Relaxed structures: amorphous SiO2/HfO2 with an oxide layer of 75% Zr and 25% V

Each slab has the added oxide between SiO2 below and HfO2 above. Learned potentials melted, quenched and relaxed it. DFT then relaxed only its middle, for up to 12 steps.

A slab (Hf24O113Si24V2Zr6), relaxed in r2SCAN:
169
Lattice="10.5 0 0 0 10.5 0 0 0 29" pbc="T T F"
O 6.88 1.986 5.084
O 9.453 3.037 5.074
O 0.9 5.006 5.177
O 8.8 5.603 5.298
O 7.811 8.13 5.319
O 8.746 0.333 5.457
O 3.539 5.602 5.475
O 6.226 5.941 5.577
O 4.389 0.881 5.736
Si 8.409 1.913 5.66
Si 9.922 4.499 5.694
O 1.839 7.519 5.688
O 4.967 3.49 5.783
Si 2.026 5.938 5.941
Si 7.684 6.596 5.92
Si 5.539 1.998 6.007
O 10.185 8.838 6.006
O 2.057 10.131 5.988
Si 4.941 5.082 6.093
Si 8.664 9.329 6.067
Si 1.22 8.806 6.431
Si 3.386 0.126 6.778
O 8.416 2.32 7.231
O 10.035 4.465 7.322
O 1.813 5.718 7.542
O 7.998 6.759 7.535
O 3.985 9.291 7.463
O 5.978 1.661 7.553
O 8.048 9.364 7.587
O 4.933 5.23 7.697
O 3.024 1.074 8.021
O 1.68 3.224 8.12
O 1.264 8.725 8.052
Si 0.859 4.606 8.236
O 5.887 7.891 8.246
Si 7.259 2.281 8.346
Si 7.469 8.053 8.387
O 6.794 3.749 8.786
Si 4.512 8.521 8.765
Si 2.781 2.364 8.926
Si 5.282 4.343 9.017
O 4.151 3.173 9.14
O 3.258 7.645 9.229
Si 1.863 8.481 9.486
O 7.68 1.389 9.597
O 0.473 4.929 9.789
O 7.937 8.129 9.936
O 4.859 9.399 10.089
O 1.874 9.925 10.209
O 10.165 1.015 10.419
O 2.18 1.944 10.368
O 5.415 4.941 10.493
O 1.186 7.52 10.575
Si 1.207 0.748 10.877
Si 8.616 1.183 10.9
Si 0.713 4.89 11.397
Si 7.829 8.706 11.457
O 8.13 10.288 11.563
Si 4.775 8.973 11.659
O 2.15 5.536 11.808
O 8.309 2.436 11.895
Si 2.161 7.168 11.868
O 3.633 7.815 11.927
O 0.433 3.439 11.998
O 6.307 8.484 12.032
Zr 5.899 3.861 12.173
O 10.07 5.68 12.414
O 8.951 8.008 12.397
O 1.209 0.529 12.466
O 4.377 10.234 12.538
O 4.963 2.397 13.077
O 1.173 7.661 13.059
O 5.039 5.25 13.169
Si 10.106 7.183 13.187
Zr 9.42 3.516 13.307
O 7.448 4.358 13.481
Si 0.873 0.854 14.022
Hf 4.227 0.851 14.137
O 10.157 1.92 14.146
O 6.807 7.34 14.448
O 2.301 1.263 14.677
Zr 6.127 5.539 14.73
O 6.347 0.741 14.822
O 9.879 7.227 14.781
O 0.309 10.026 14.757
O 4.405 9.398 15.098
O 10.47 4.4 15.17
Zr 6.507 9.124 15.165
O 4.813 3.834 15.515
O 4.286 6.48 15.77
Hf 6.176 2.352 16.07
O 7.231 4.234 16.147
Zr 10.455 8.686 16.069
O 8.286 9.043 16.198
O 4.382 1.393 16.334
O 1.79 8.104 16.552
Hf 3.757 8.284 16.635
V 0.228 4.583 16.803
Zr 3.711 4.838 16.768
O 8.04 1.642 16.982
O 5.926 8.329 16.953
O 1.708 5.486 17.395
O 0.453 3.05 17.562
O 9.399 5.273 17.563
O 1.273 0.064 17.724
Hf 2.989 1.164 17.76
O 3.267 3.2 18.029
O 5.292 5.045 17.954
Hf 7.653 8.481 18.032
O 6.188 2.732 18.121
Hf 7.444 4.606 18.094
O 3.94 9.838 18.102
O 9.692 8.715 18.278
O 6.92 10.34 18.361
O 7.271 6.563 18.541
O 3.714 7.138 18.494
V 7.813 1.5 18.635
O 8.543 3.219 19.162
O 9.287 0.864 19.287
Hf 2.061 6.3 19.368
Hf 0.402 9.923 19.35
Hf 5.351 6.457 19.528
O 3.99 1.377 19.562
Hf 0.012 2.911 19.571
Hf 4.716 3.325 19.561
Hf 5.281 10.271 19.575
O 6.14 8.366 19.949
O 1.193 1.337 20.024
O 0.988 4.665 19.979
O 3.656 5.11 19.963
O 1.408 8.195 19.975
O 6.517 1.366 20.118
O 6.348 4.672 20.077
O 5.16 3.029 21.687
O 10.409 3.024 21.679
O 5.16 6.529 21.686
O 10.408 6.527 21.679
O 5.161 10.031 21.687
O 10.41 10.029 21.683
O 2.44 3.03 21.874
O 7.689 3.031 21.881
O 2.439 6.528 21.879
O 7.689 6.532 21.886
O 2.441 10.027 21.878
O 7.691 10.033 21.881
Hf 1.326 1.278 22.16
Hf 6.575 1.281 22.17
Hf 1.327 4.777 22.161
Hf 6.577 4.781 22.171
Hf 1.327 8.278 22.162
Hf 6.578 8.282 22.169
Hf 3.911 3.028 23.27
Hf 9.165 3.028 23.268
Hf 3.914 6.527 23.271
Hf 9.167 6.529 23.27
Hf 3.913 10.028 23.27
Hf 9.165 10.031 23.27
O 5.211 1.278 23.646
O 10.463 1.279 23.639
O 5.212 4.78 23.645
O 10.463 4.777 23.636
O 5.211 8.278 23.642
O 10.463 8.274 23.638
O 2.768 1.281 23.686
O 8.02 1.282 23.695
O 2.768 4.778 23.691
O 8.022 4.779 23.697
O 2.769 8.279 23.692
O 8.021 8.285 23.696

A slab (Hf24O113Si24V2Zr6), relaxed in r2SCAN:
169
Lattice="10.5 0 0 0 10.5 0 0 0 30" pbc="T T F"
O 8.882 0.385 5.397
O 0.942 1.291 5.49
O 3.593 0.827 5.624
O 0.524 9.231 5.619
O 6.196 0.616 5.709
O 0.556 6.672 5.851
Si 10.387 0.167 5.977
O 2.601 3.229 6.132
Si 7.65 1.052 6.242
Si 2.325 1.642 6.233
O 7.774 2.646 6.19
O 9.667 4.363 6.348
O 2.803 8.039 6.356
O 5.389 7.23 6.539
Si 1.197 8.036 6.472
Si 4.857 0.524 6.607
O 7.023 5.058 6.612
O 4.294 5.002 6.944
Si 0.125 5.529 6.917
Si 8.195 3.984 6.969
Si 5.708 5.776 7.2
Si 4.173 8.086 7.216
Si 2.924 4.26 7.347
O 4.696 9.592 7.309
O 10.269 0.291 7.587
O 1.544 5.079 7.577
O 7.701 0.554 7.794
O 2.305 1.253 7.836
O 4.858 1.587 7.865
O 9.619 6.216 8.011
O 0.794 8.129 8.069
O 8.791 8.791 8.491
Si 8.999 10.402 8.497
O 8.339 3.732 8.565
Si 3.509 1.893 8.743
O 3.883 7.493 8.71
Si 9.894 7.629 8.748
O 3.242 3.494 8.752
O 5.988 5.991 8.788
Si 5.033 6.958 9.763
O 9.272 0.291 10.01
Si 8.543 3.639 10.168
O 3.396 1.411 10.257
O 10.021 7.444 10.346
O 9.201 5.029 10.543
O 5.823 8.18 10.557
O 9.761 2.687 10.765
O 7.058 3.33 10.813
O 4.243 6.194 10.937
O 7.055 0.827 11.329
Si 9.211 6.416 11.301
Si 8.536 0.181 11.427
O 3.375 3.905 11.525
O 7.626 6.699 11.482
Si 3.271 2.311 11.605
Si 6.918 8.105 11.779
O 8.172 9.159 11.803
Si 6.452 2.229 11.889
O 1.669 2.018 12.097
O 4.839 2.069 12.182
Si 0.002 2.259 12.173
Si 3.886 5.271 12.202
O 9.592 0.862 12.508
O 9.837 6.28 12.759
O 2.591 5.653 13.084
O 7.266 2.509 13.247
O 5.143 5.358 13.228
O 6.394 8.131 13.324
O 10.123 3.314 13.353
O 3.461 10.252 13.574
O 1.806 7.922 13.722
O 6.009 0.402 14.127
Zr 9.336 4.998 14.176
O 7.368 4.857 14.383
Si 2.065 6.429 14.367
V 2.203 9.42 14.429
Si 5.826 5.196 14.71
Zr 7.772 1.41 14.783
O 0.814 10.28 14.756
O 0.666 5.902 14.945
V 4.677 10.394 14.966
Zr 7.247 8.162 15.126
O 8.811 6.966 15.364
O 8.377 9.849 15.375
O 1.892 3.499 15.639
O 4.815 4.284 15.558
O 9.558 1.573 15.747
O 3.022 6.429 15.683
O 6.033 6.52 15.788
O 3.182 9.056 15.775
O 4.031 1.088 15.906
O 6.74 2.388 16.055
O 5.75 9.394 16.097
O 9.649 4.5 16.306
Hf 10.13 10.139 16.479
Zr 0.32 2.877 16.615
Zr 10.246 6.501 16.729
O 0.538 8.343 16.73
Hf 3.252 4.468 16.761
O 1.014 0.901 17.263
Zr 3.061 7.72 17.623
O 7.524 8.012 17.707
Hf 3.036 1.27 17.848
O 4.253 3.02 17.802
O 7.559 0.819 17.913
Hf 6.198 2.527 17.899
O 1.572 6.081 17.86
Hf 6.108 6.377 17.925
O 6.973 4.5 18.032
O 4.211 5.877 17.954
O 1.775 3.087 18.116
Hf 6.2 9.728 18.097
O 2.572 9.687 18.233
O 4.963 8.15 18.344
O 5.006 0.755 18.419
O 9.65 9.796 18.63
O 9.464 6.228 18.684
O 9.575 2.787 18.76
Hf 8.488 4.471 19.515
Hf 8.704 1.022 19.574
Hf 8.64 8.01 19.555
O 2.594 7.739 19.724
Hf 1.207 9.751 19.724
O 2.607 1.174 19.825
O 7.198 2.67 19.881
Hf 1.15 6.16 19.874
O 7.137 6.359 19.864
O 7.243 9.653 19.935
Hf 1.064 2.87 19.97
O 2.47 4.542 20.021
O 0.089 8.02 20.192
O 0.136 0.966 20.296
O 10.428 4.547 20.355
O 4.626 2.746 21.116
O 4.621 6.238 21.122
O 4.611 9.741 21.103
O 8.017 4.497 21.529
O 8.067 0.971 21.567
Hf 3.63 7.971 21.628
O 8.101 7.965 21.568
O 2.114 9.71 21.615
Hf 3.655 1.002 21.655
O 2.148 2.714 21.743
Hf 3.633 4.497 21.661
O 2.129 6.321 21.737
Hf 6.55 2.742 21.952
Hf 6.55 6.246 21.952
Hf 6.55 9.743 21.955
O 5.66 0.993 22.577
O 10.135 2.733 22.608
O 5.662 4.494 22.57
O 10.134 6.239 22.611
O 5.66 7.993 22.579
O 10.134 9.737 22.62
Hf 9.072 0.991 23.325
Hf 9.074 4.492 23.312
Hf 9.072 7.992 23.32
O 2.712 0.989 23.498
Hf 1.386 2.738 23.545
O 2.715 4.493 23.497
Hf 1.387 6.24 23.547
O 2.716 7.992 23.508
Hf 1.387 9.737 23.55
O 7.858 2.741 23.671
O 7.856 6.236 23.667
O 7.855 9.737 23.678
O 0.347 0.992 24.394
O 0.347 4.487 24.384
O 0.346 7.986 24.392

A slab (Hf24O113Si24V2Zr6), relaxed in r2SCAN:
169
Lattice="10.5 0 0 0 10.5 0 0 0 29" pbc="T T F"
O 8.595 2.858 5.01
O 0.786 3.398 5.186
O 10.207 0.818 5.274
O 5.875 2.416 5.331
O 2.65 5.409 5.348
O 3.262 2.797 5.485
Si 10.053 2.413 5.612
O 3.583 8.041 5.558
O 1.741 9.798 5.55
O 4.184 0.282 5.77
Si 7.246 3.088 5.911
Si 2.167 3.931 5.889
Si 4.482 1.883 6.015
O 9.866 8.601 5.968
O 5.073 6.066 6.122
Si 3.209 9.513 6.146
Si 0.245 10.005 6.084
O 7.181 4.684 6.194
Si 3.532 6.531 6.162
O 7.477 7.368 6.16
Si 6.567 6.095 6.697
Si 8.673 8.107 6.992
O 10.048 2.59 7.222
O 7.49 2.323 7.32
O 2.063 4.099 7.524
O 4.572 2.184 7.605
O 2.935 6.519 7.683
O 3.147 9.309 7.748
O 0.291 10.341 7.674
O 8.343 9.506 7.787
Si 8.811 2.454 8.242
O 6.499 6.269 8.318
O 8.938 7.068 8.261
Si 2.335 5.307 8.595
Si 9.527 10.202 8.684
O 5.467 10.48 8.719
Si 4.758 1.449 9.026
Si 4.008 9.743 9.032
O 8.98 1.142 9.162
O 8.882 3.699 9.242
Si 7.667 6.761 9.343
O 1.079 5.934 9.375
O 3.393 0.678 9.602
O 3.481 4.897 9.652
O 9.945 9.327 9.941
O 4.199 8.45 9.956
O 5.373 2.439 10.139
O 6.846 7.859 10.241
O 8.191 5.716 10.495
Si 9.041 4.359 10.679
Si 0.927 6.057 10.988
Si 5.376 7.939 10.969
Si 3.742 5.297 11.21
O 0.041 4.692 11.261
O 4.911 6.42 11.398
O 0.105 7.324 11.429
Si 10.173 8.89 11.478
Si 5.067 2.673 11.738
O 2.336 5.916 11.749
O 8.805 3.272 11.889
O 3.978 3.86 11.921
O 5.417 9.057 12.148
O 0.864 9.735 12.133
O 8.793 9.003 12.289
O 4.77 1.229 12.374
O 6.338 3.369 12.454
O 1.334 2.256 13.028
Si 7.683 2.74 13.035
O 7.705 1.169 13.069
Si 4.86 10.268 13.129
Zr 10.474 3.562 13.497
Zr 1.512 0.359 13.615
O 3.37 10.028 13.663
O 0.184 5.492 13.842
Zr 8.182 9.864 13.94
O 9.946 0.486 14.189
O 8.392 3.503 14.285
O 5.99 10.293 14.312
O 9.779 8.026 14.817
Si 0.265 6.698 14.93
O 7.115 8.384 15.223
O 1.775 7.042 15.251
O 4.306 5.992 15.394
O 10.486 3.006 15.503
O 5.732 3.251 15.506
O 3.082 3.028 15.599
O 1.446 0.272 15.724
O 4.494 0.683 16.115
Hf 9.974 1.072 16.127
O 7.573 5.814 16.071
O 8.314 10.312 16.124
O 10.022 6.052 16.256
V 4.398 2.522 16.355
Zr 8.936 4.19 16.389
Hf 5.705 5.132 16.395
Hf 6.169 9.824 16.357
Zr 8.549 7.626 16.475
Hf 3.098 6.824 16.726
O 4.393 8.741 16.945
O 8.453 2.231 17.11
Zr 2.883 10.278 17.121
O 1.864 8.507 17.514
O 4.738 3.797 17.716
O 4.898 6.352 17.845
O 0.524 1.42 17.884
O 3.101 1.759 17.855
O 2.465 5.139 17.876
O 6.943 8.424 17.856
O 6.058 1.307 18.041
O 10.238 4.214 17.981
O 7.345 4.251 17.98
Hf 1.678 3.267 18.342
O 9.67 8.161 18.254
V 7.267 2.624 18.559
O 3.741 10.129 19.112
Hf 0.995 8.064 19.215
Hf 4.804 8.213 19.222
Hf 4.097 5.177 19.391
O 3.049 7.145 19.429
O 8.582 10.367 19.352
Hf 4.443 1.568 19.463
Hf 10.026 1.078 19.606
Hf 7.973 8.489 19.617
O 8.57 2.726 19.697
Hf 9.44 4.931 19.691
O 8.279 6.441 19.655
O 3.244 3.282 19.762
O 6.008 2.847 19.971
O 0.65 2.941 20.041
O 0.507 6.244 20.001
O 0.765 9.926 20.006
O 5.598 6.484 20.101
O 6.154 9.502 20.061
O 4.644 1.174 21.658
O 9.894 1.18 21.652
O 4.64 4.678 21.656
O 9.889 4.68 21.653
O 4.642 8.178 21.659
O 9.892 8.171 21.656
O 7.171 1.174 21.845
O 7.167 4.674 21.846
O 7.169 8.175 21.847
O 1.919 1.173 21.854
O 1.917 4.674 21.858
O 1.919 8.168 21.857
Hf 0.805 2.923 22.14
Hf 6.053 2.923 22.137
Hf 0.803 6.421 22.146
Hf 6.053 6.424 22.136
Hf 0.806 9.921 22.139
Hf 6.053 9.925 22.14
Hf 3.39 1.172 23.243
Hf 8.64 1.174 23.235
Hf 3.391 4.672 23.244
Hf 8.637 4.673 23.237
Hf 3.391 8.171 23.246
Hf 8.638 8.173 23.238
O 4.684 2.923 23.609
O 9.932 2.926 23.608
O 4.687 6.424 23.612
O 9.932 6.423 23.617
O 4.684 9.926 23.615
O 9.932 9.927 23.606
O 2.242 2.922 23.67
O 7.49 2.924 23.663
O 2.244 6.421 23.676
O 7.491 6.424 23.661
O 2.242 9.92 23.669
O 7.492 9.925 23.664

A slab (Hf24O113Si24V2Zr6), relaxed in r2SCAN:
169
Lattice="10.5 0 0 0 10.5 0 0 0 29" pbc="T T F"
O 2.804 2.815 5.144
O 8.186 3.61 5.125
O 5.684 2.677 5.291
O 4.209 0.537 5.354
O 9.304 6.249 5.381
O 7.726 0.898 5.509
O 0.268 4.088 5.465
O 0.856 7.983 5.566
Si 4.201 2.12 5.717
Si 7.235 2.443 5.799
Si 9.264 4.665 5.798
O 8.827 8.846 5.808
O 6.186 9.282 5.787
O 3.549 8.567 5.874
Si 1.425 3.113 6.035
Si 9.853 7.605 6.118
Si 4.667 9.713 6.175
Si 7.643 9.903 6.2
O 0.707 1.694 6.429
Si 2.077 8.446 6.55
O 1.689 9.894 7.154
O 4.124 2.274 7.322
O 7.365 2.613 7.422
O 1.978 3.761 7.421
O 8.797 4.752 7.353
Si 0.971 0.713 7.712
O 10.065 7.369 7.744
O 2.145 7.383 7.783
O 4.688 10.034 7.764
O 7.71 10.076 7.811
Si 2.926 2.761 8.289
Si 7.881 3.848 8.339
O 10.11 0.345 8.475
O 1.993 1.491 8.719
Si 0.854 7.152 8.747
O 6.586 4.572 8.992
Si 8.653 10.352 9.067
Si 4.517 10.048 9.361
O 3.587 3.561 9.491
O 8.926 3.597 9.546
O 1.115 5.798 9.642
O 3.033 9.521 9.714
O 8.033 1.093 9.899
O 0.861 8.258 9.943
O 6.603 6.958 10.02
O 8.412 8.993 9.953
O 5.752 9.276 9.997
O 4.613 0.987 10.132
Si 6.466 5.418 10.38
Si 6.995 8.433 10.582
Si 1.885 9.178 10.808
Si 3.868 3.901 11.007
Si 8.922 4.058 11.102
O 5.056 4.969 11.102
Si 1.157 5.474 11.25
O 7.7 5.08 11.359
O 0.924 10.297 11.449
Si 8.036 1.377 11.494
O 10.325 4.651 11.546
O 2.414 4.36 11.632
Si 4.98 1.144 11.713
O 6.503 1.545 11.934
O 4.051 2.561 11.984
O 8.663 2.762 11.973
O 8.966 0.246 12.117
O 2.823 8.742 12.087
O 6.987 8.498 12.171
O 1.387 6.596 12.338
Si 10.492 0.369 12.675
O 4.766 10.418 12.718
O 0.502 1.904 12.829
Zr 2.167 2.795 13.344
V 3.173 9.54 13.626
O 2.538 0.555 13.759
Zr 6.498 9.18 13.991
O 10.435 10.201 14.117
O 0.997 4.248 14.211
Zr 1.163 6.49 14.384
O 9.803 6.76 14.429
O 7.666 0.102 14.581
O 2.12 8.455 14.557
O 3.432 2.93 14.808
O 4.505 8.99 14.825
O 3.292 6.048 15.057
O 7.205 7.79 15.091
O 8.413 3.201 15.373
Zr 9.293 0.062 15.735
Hf 10.365 3.604 15.835
O 5.984 4.631 15.957
Zr 3.668 4.371 16.09
Hf 8.763 7.099 16.149
Si 7.064 3.442 16.218
Hf 3.36 7.806 16.226
O 0.174 1.623 16.289
O 6.27 2.008 16.332
O 9.893 8.772 16.286
O 9.716 5.307 16.545
O 1.435 7.029 16.646
O 1.725 4.302 16.759
O 7.414 10.196 17.207
O 4.294 6.571 17.627
V 6.34 0.883 17.669
O 7.278 6.749 17.699
O 2.735 9.04 17.659
O 7.458 3.801 17.789
O 4.83 0.195 17.896
O 4.546 3.778 17.88
O 9.743 10.485 18.009
O 10.178 3.449 18.128
O 9.718 7.162 18.117
Hf 0.639 8.741 18.136
Hf 6.002 5.312 18.208
Hf 0.663 5.545 18.175
Hf 0.505 1.561 18.394
O 2.406 2.033 18.641
O 7.178 1.465 19.111
O 1.455 7.261 19.254
O 1.408 10.35 19.26
Hf 3.414 0.012 19.401
O 2.2 4.941 19.363
Hf 3.506 3.427 19.537
Hf 8.624 3.633 19.515
Zr 3.365 6.92 19.54
Hf 8.315 7.074 19.568
Hf 8.414 10.286 19.6
O 7.248 8.742 19.686
O 7.288 5.231 19.816
O 9.837 5.237 19.937
O 9.719 1.773 20.016
O 4.688 5.303 19.985
O 4.222 8.725 20.012
O 9.81 8.768 20.018
O 4.469 1.679 20.108
O 3.352 3.476 21.673
O 8.603 3.484 21.676
O 3.358 6.981 21.672
O 8.606 6.98 21.677
O 3.356 10.487 21.676
O 8.607 10.48 21.677
O 0.631 3.481 21.872
O 5.881 3.479 21.87
O 0.634 6.979 21.866
O 5.884 6.982 21.873
O 0.633 10.48 21.874
O 5.886 10.481 21.867
Hf 4.766 1.729 22.16
Hf 10.019 1.73 22.16
Hf 4.77 5.23 22.156
Hf 10.017 5.23 22.16
Hf 4.771 8.732 22.158
Hf 10.019 8.729 22.16
Hf 2.104 3.479 23.259
Hf 7.352 3.479 23.26
Hf 2.105 6.979 23.255
Hf 7.356 6.979 23.263
Hf 2.105 10.48 23.262
Hf 7.354 10.48 23.26
O 3.398 1.732 23.636
O 8.646 1.732 23.631
O 3.399 5.229 23.626
O 8.649 5.232 23.635
O 3.399 8.732 23.628
O 8.649 8.73 23.633
O 0.956 1.731 23.688
O 6.205 1.729 23.686
O 0.958 5.233 23.685
O 6.207 5.23 23.685
O 0.958 8.727 23.686
O 6.208 8.734 23.688

A slab (Hf24O113Si24V2Zr6), relaxed in r2SCAN:
169
Lattice="10.5 0 0 0 10.5 0 0 0 29" pbc="T T F"
O 7.322 1.73 5.04
O 6.641 9.567 5.12
O 9.236 10.458 5.149
O 7.495 7.1 5.306
O 0.609 8.67 5.265
O 7.77 4.581 5.358
O 1.306 0.767 5.508
Si 7.697 0.242 5.592
O 10.034 6.24 5.571
O 4.83 7.526 5.707
O 2.22 6.694 5.765
Si 0.179 10.134 5.803
Si 7.357 3.101 5.946
Si 8.454 5.959 5.948
Si 6.352 8.117 5.852
O 3.028 2.708 5.979
O 4.219 4.967 6.068
Si 0.727 7.261 6.065
Si 3.73 6.478 6.332
O 5.844 3.1 6.564
Si 1.938 1.7 6.68
Si 4.263 3.494 6.735
O 8.655 2.882 6.875
O 7.672 0.173 7.226
O 6.643 8.289 7.434
O 0.143 10.117 7.433
O 0.671 2.4 7.481
O 8.443 6.073 7.581
O 0.541 7.594 7.666
O 2.887 0.908 7.767
O 3.634 6.554 7.929
Si 9.725 2.888 8.062
Si 7.491 9.409 8.235
O 3.903 3.24 8.327
Si 0.024 8.908 8.514
O 10.012 4.357 8.697
O 8.929 8.792 8.716
Si 3.675 1.759 8.924
Si 8.66 5.295 8.944
O 5.07 1.011 9.114
O 9.283 1.85 9.239
O 7.197 4.647 9.325
Si 4.128 6.525 9.475
O 6.952 9.984 9.639
O 5.719 6.914 9.811
O 0.879 8.919 9.89
O 4.419 5.002 10.05
O 8.952 6.344 10.11
Si 6.031 5.332 10.286
O 3.046 7.373 10.336
Si 5.976 0.551 10.353
O 3.037 1.921 10.378
Si 9.582 1.732 10.832
Si 1.701 7.998 10.961
O 0.646 1.605 11.134
O 6.521 1.829 11.208
O 0.709 6.693 11.377
O 8.982 0.366 11.453
Si 2.013 2.339 11.54
O 8.969 3.088 11.498
Si 9.542 6.795 11.5
O 5.165 10.172 11.45
O 1.714 3.943 11.604
O 6.45 4.924 11.781
O 9.063 8.26 11.832
Zr 7.264 3.219 12.449
O 1.896 8.726 12.373
Si 8.85 9.704 12.56
O 9.301 5.69 12.662
Si 5.717 9.805 12.914
O 2.547 1.838 12.977
Zr 0.895 5.004 13
O 7.315 9.701 13.056
O 4.988 8.395 13.231
O 9.958 9.734 13.74
O 8.224 1.969 13.922
O 0.002 3.479 13.937
O 5.25 0.399 14.006
O 2.506 4.841 14.219
Zr 1.132 8.752 14.244
O 4.767 3.274 14.252
O 7.859 4.32 14.327
O 5.032 6.072 14.317
O 0.253 6.858 14.326
Si 4.503 7.608 14.519
Zr 3.621 1.3 14.551
V 4.086 4.695 14.806
Hf 8.878 6.095 14.767
O 7.412 7.413 14.807
V 9.121 3.026 14.878
O 2.926 7.571 14.878
O 2.585 10.135 15.11
O 5.003 8.366 15.914
O 9.537 4.69 16.07
O 9.511 1.984 16.217
O 3.816 1.826 16.478
O 4.021 4.851 16.52
Zr 7.068 8.202 16.522
O 1.021 8.618 16.481
O 8.51 9.524 16.725
Zr 3.023 8.77 16.762
O 8.732 6.935 17.01
Hf 9.936 8.654 17.768
O 5.934 0.027 17.994
Hf 9.588 5.184 18.016
O 6.127 6.834 17.964
O 8.325 3.488 18.148
Hf 4.527 1.469 18.217
Hf 9.694 1.92 18.191
O 0.473 3.536 18.178
O 3.239 7.223 18.223
O 0.168 0.07 18.273
O 5.421 3.443 18.329
Hf 4.609 5.461 18.31
O 0.367 6.788 18.291
O 3.109 10.152 18.273
O 8.308 8.671 19.276
O 8.242 1.432 19.507
O 2.955 1.881 19.478
O 3.033 5.014 19.488
Hf 1.671 0.121 19.619
Hf 6.973 3.403 19.61
O 8.324 5.469 19.598
Hf 1.783 6.79 19.638
Hf 6.983 10.339 19.648
Hf 1.735 3.483 19.744
Hf 7.119 7.04 19.738
O 1.005 8.702 20.032
O 5.779 1.641 20.148
O 5.782 5.274 20.118
O 0.482 1.779 20.159
O 0.579 5.18 20.23
O 5.855 8.678 20.237
O 1.735 3.453 21.813
O 6.984 3.457 21.806
O 1.737 6.958 21.812
O 6.985 6.954 21.805
O 1.737 10.454 21.817
O 6.986 10.455 21.806
O 4.454 3.455 21.998
O 9.709 3.457 22.006
O 4.459 6.956 22.006
O 9.707 6.958 22.001
O 4.458 10.458 21.999
O 9.711 10.455 22.006
Hf 0.326 1.706 22.298
Hf 5.574 1.707 22.286
Hf 0.322 5.209 22.292
Hf 5.572 5.205 22.288
Hf 0.327 8.706 22.297
Hf 5.575 8.707 22.286
Hf 2.988 3.454 23.396
Hf 8.235 3.455 23.393
Hf 2.988 6.955 23.397
Hf 8.235 6.955 23.391
Hf 2.993 10.455 23.398
Hf 8.238 10.454 23.392
O 1.694 1.707 23.774
O 4.138 1.706 23.815
O 6.942 1.708 23.759
O 9.383 1.705 23.819
O 1.69 5.21 23.764
O 4.133 5.202 23.817
O 6.938 5.206 23.763
O 9.381 5.208 23.816
O 1.696 8.705 23.772
O 4.139 8.709 23.816
O 6.943 8.707 23.76
O 9.384 8.703 23.819
